Relaxed structures: Cmc21 Ag2GeS3(010) on P63/mmc MoSe2(0001)

1 cell of Ag2GeS3(010) on 8 of MoSe2(0001), with [001] along [11-20]; the film is strained by +2.9% and −2.1% in the plane and −0.3% along its normal. The learned potential PET-MAD placed the film on the substrate, for up to three pairs of terminations. DFT then relaxed up to 6 Å on each side of the interface, with the rest of the substrate held and the rest of the film rigid, and the same atoms of each slab alone.

The interface (28 Ag, 14 Ge, 32 Mo, 42 S and 64 Se atoms), relaxed in r2SCAN+rVV10:
180
Lattice="6.6199 0 0 0 11.466 0 0 0 64" pbc="T T F"
Se 1.66 0.955 7.755
Se 4.97 0.955 7.755
Se 0.005 3.822 7.755
Se 3.315 3.822 7.755
Se 1.66 6.688 7.755
Se 4.97 6.688 7.755
Se 0.005 9.555 7.755
Se 3.315 9.555 7.755
Mo 0.003 1.91 9.41
Mo 3.313 1.91 9.41
Mo 1.658 4.777 9.41
Mo 4.968 4.777 9.41
Mo 0.003 7.643 9.41
Mo 3.313 7.643 9.41
Mo 1.658 10.51 9.41
Mo 4.968 10.51 9.41
Se 1.657 0.954 11.059
Se 4.967 0.954 11.059
Se 0.002 3.82 11.059
Se 3.312 3.82 11.059
Se 1.657 6.687 11.059
Se 4.967 6.687 11.059
Se 0.002 9.553 11.059
Se 3.312 9.553 11.059
Se 0 1.911 14.344
Se 3.31 1.911 14.344
Se 1.655 4.777 14.344
Se 4.965 4.777 14.344
Se 0 7.644 14.344
Se 3.31 7.644 14.344
Se 1.655 10.51 14.344
Se 4.965 10.51 14.344
Mo 1.655 0.956 16.003
Mo 4.965 0.956 16.003
Mo 0 3.822 16.003
Mo 3.31 3.822 16.003
Mo 1.655 6.688 16.003
Mo 4.965 6.688 16.003
Mo 0 9.555 16.003
Mo 3.31 9.555 16.003
Se 0 1.911 17.662
Se 3.31 1.911 17.662
Se 1.655 4.777 17.662
Se 4.965 4.777 17.662
Se 0 7.644 17.662
Se 3.31 7.644 17.662
Se 1.655 10.51 17.662
Se 4.965 10.51 17.662
Se 1.655 0.956 20.907
Se 4.965 0.956 20.907
Se 0 3.822 20.907
Se 3.31 3.822 20.907
Se 1.655 6.688 20.907
Se 4.965 6.688 20.907
Se 0 9.555 20.907
Se 3.31 9.555 20.907
Mo 0 1.911 22.566
Mo 3.31 1.911 22.566
Mo 1.655 4.777 22.566
Mo 4.965 4.777 22.566
Mo 0 7.644 22.566
Mo 3.31 7.644 22.566
Mo 1.655 10.51 22.566
Mo 4.965 10.51 22.566
Se 1.655 0.956 24.225
Se 4.965 0.956 24.225
Se 0 3.822 24.225
Se 3.31 3.822 24.225
Se 1.655 6.688 24.225
Se 4.965 6.688 24.225
Se 0 9.555 24.225
Se 3.31 9.555 24.225
Se -0.001 1.913 27.499
Se 3.303 1.913 27.505
Se 1.657 4.779 27.494
Se 4.963 4.763 27.485
Se 3.309 7.649 27.473
Se 0 7.651 27.475
Se 1.655 10.521 27.491
Se 4.967 10.524 27.486
Mo 1.655 6.702 29.139
Mo 4.963 6.683 29.123
Mo 3.317 9.557 29.136
Mo 6.617 9.56 29.142
Mo 1.65 0.958 29.164
Mo 4.962 0.96 29.156
Mo 0 3.827 29.152
Mo 3.31 3.824 29.156
Se 3.306 1.914 30.828
Se 6.611 1.921 30.806
Se 1.658 4.802 30.798
Se 4.966 4.786 30.809
Se 3.328 7.644 30.784
Se 6.599 7.644 30.78
Se 1.663 10.495 30.796
Se 4.964 10.51 30.808
S 1.39 7.659 33.694
S 0.639 0.162 33.792
S 0.642 3.7 33.795
Ag 2.999 3.973 34.315
Ag 2.998 11.354 34.299
Ge 3.354 7.663 34.493
S 4.524 5.864 34.704
S 4.517 9.464 34.715
Ge 0.223 1.931 34.964
S 4.422 1.929 35.122
Ag 0.478 5.803 35.138
Ag 0.472 9.518 35.125
Ag 3.415 5.876 36.985
Ag 3.409 9.455 36.995
S 1.205 1.934 37.065
Ge 3.566 1.931 37.221
S 0.939 5.816 37.564
S 0.932 9.509 37.556
S 4.144 0.109 38.277
S 4.137 3.756 38.275
Ge 0.294 7.663 38.513
Ag 0.044 0.209 38.568
Ag 0.03 3.655 38.573
S 4.552 7.665 38.654
S 1.243 7.667 40.591
Ag 3.349 0.216 40.668
Ag 3.345 3.648 40.67
Ge 3.605 7.663 40.734
S 0.846 0.115 40.948
S 0.845 3.745 40.946
S 4.16 5.844 41.781
S 4.15 9.485 41.781
Ge 0.294 1.93 42
S 4.552 1.932 42.142
Ag 0.044 5.942 42.056
Ag 0.03 9.388 42.06
S 1.243 1.934 44.079
Ge 3.605 1.93 44.222
Ag 3.349 5.949 44.156
Ag 3.345 9.381 44.157
S 0.846 5.848 44.435
S 0.845 9.478 44.434
S 4.16 0.111 45.269
S 4.15 3.752 45.269
Ag 0.044 0.209 45.543
Ag 0.03 3.655 45.548
Ge 0.294 7.663 45.487
S 4.552 7.665 45.629
Ag 3.349 0.216 47.643
Ag 3.345 3.648 47.645
S 1.243 7.667 47.566
Ge 3.605 7.663 47.709
S 0.846 0.115 47.922
S 0.845 3.745 47.921
S 4.16 5.844 48.756
S 4.15 9.485 48.756
Ge 0.294 1.93 48.975
Ag 0.044 5.942 49.031
Ag 0.03 9.388 49.035
S 4.552 1.932 49.117
S 1.243 1.934 51.053
Ag 3.349 5.949 51.13
Ag 3.345 9.381 51.132
Ge 3.605 1.93 51.196
S 0.846 5.848 51.41
S 0.845 9.478 51.408
S 4.207 0.091 52.186
S 4.199 3.772 52.187
Ge 0.265 7.664 52.462
Ag 0.074 0.152 52.636
Ag 0.062 3.711 52.641
S 4.529 7.668 52.645
Ag 3.846 0.233 54.645
Ag 3.855 3.64 54.649
S 1.141 7.663 54.559
Ge 3.562 7.666 54.769
S 1.23 0.143 54.91
S 1.236 3.714 54.907
Ag 6.297 5.573 55.216
Ag 6.298 9.738 55.22
Ge 0.102 1.931 55.301
S 3.996 5.882 55.908
S 3.989 9.455 55.902
S 4.825 1.934 56.254

The strained slab of Cmc21 Ag2GeS3(010) alone (28 Ag, 14 Ge and 42 S atoms), relaxed in r2SCAN+rVV10:
84
Lattice="6.6199 0 0 0 11.466 0 0 0 35.84" pbc="T T F"
S 1.5 7.664 6.532
S 0.684 0.145 6.858
S 0.682 3.724 6.861
Ge 3.391 7.663 7.5
Ag 2.99 3.996 7.552
Ag 2.988 11.322 7.557
S 4.541 5.877 7.857
S 4.543 9.447 7.862
Ge 0.27 1.934 8.003
Ag 0.532 5.945 8.125
Ag 0.537 9.39 8.12
S 4.457 1.93 8.216
S 1.217 1.936 10.127
Ag 3.386 5.879 10.125
Ag 3.383 9.454 10.127
Ge 3.581 1.931 10.305
S 0.899 5.825 10.589
S 0.897 9.503 10.586
S 4.154 0.112 11.365
S 4.147 3.753 11.365
Ag 0.05 0.21 11.637
Ag 0.036 3.655 11.642
Ge 0.299 7.664 11.582
S 4.558 7.666 11.723
Ag 3.354 0.217 13.737
Ag 3.35 3.649 13.739
S 1.248 7.668 13.66
Ge 3.61 7.664 13.803
S 0.852 0.116 14.017
S 0.85 3.746 14.015
S 4.165 5.845 14.85
S 4.156 9.486 14.85
Ge 0.299 1.931 15.069
Ag 0.05 5.943 15.125
Ag 0.036 9.388 15.129
S 4.558 1.933 15.211
S 1.248 1.935 17.148
Ag 3.354 5.95 17.224
Ag 3.35 9.382 17.227
Ge 3.61 1.931 17.291
S 0.852 5.849 17.504
S 0.85 9.479 17.503
S 4.165 0.112 18.338
S 4.156 3.753 18.337
Ag 0.05 0.21 18.612
Ag 0.036 3.655 18.617
Ge 0.299 7.664 18.556
S 4.558 7.666 18.698
S 1.248 7.668 20.635
Ag 3.354 0.217 20.712
Ag 3.35 3.649 20.714
Ge 3.61 7.664 20.778
S 0.852 0.116 20.991
S 0.85 3.746 20.99
S 4.165 5.845 21.825
S 4.156 9.486 21.825
Ge 0.299 1.931 22.044
Ag 0.05 5.943 22.099
Ag 0.036 9.388 22.104
S 4.558 1.933 22.186
S 1.248 1.935 24.122
Ag 3.354 5.95 24.199
Ag 3.35 9.382 24.201
Ge 3.61 1.931 24.265
S 0.852 5.849 24.479
S 0.85 9.479 24.477
S 4.212 0.092 25.255
S 4.204 3.773 25.256
Ge 0.271 7.665 25.531
Ag 0.08 0.152 25.705
Ag 0.068 3.711 25.71
S 4.535 7.669 25.714
S 1.146 7.664 27.628
Ag 3.852 0.234 27.714
Ag 3.861 3.641 27.718
Ge 3.568 7.667 27.838
S 1.235 0.144 27.979
S 1.242 3.715 27.976
Ag 6.302 5.574 28.285
Ag 6.303 9.738 28.289
Ge 0.108 1.932 28.37
S 4.002 5.883 28.977
S 3.995 9.456 28.971
S 4.831 1.935 29.323
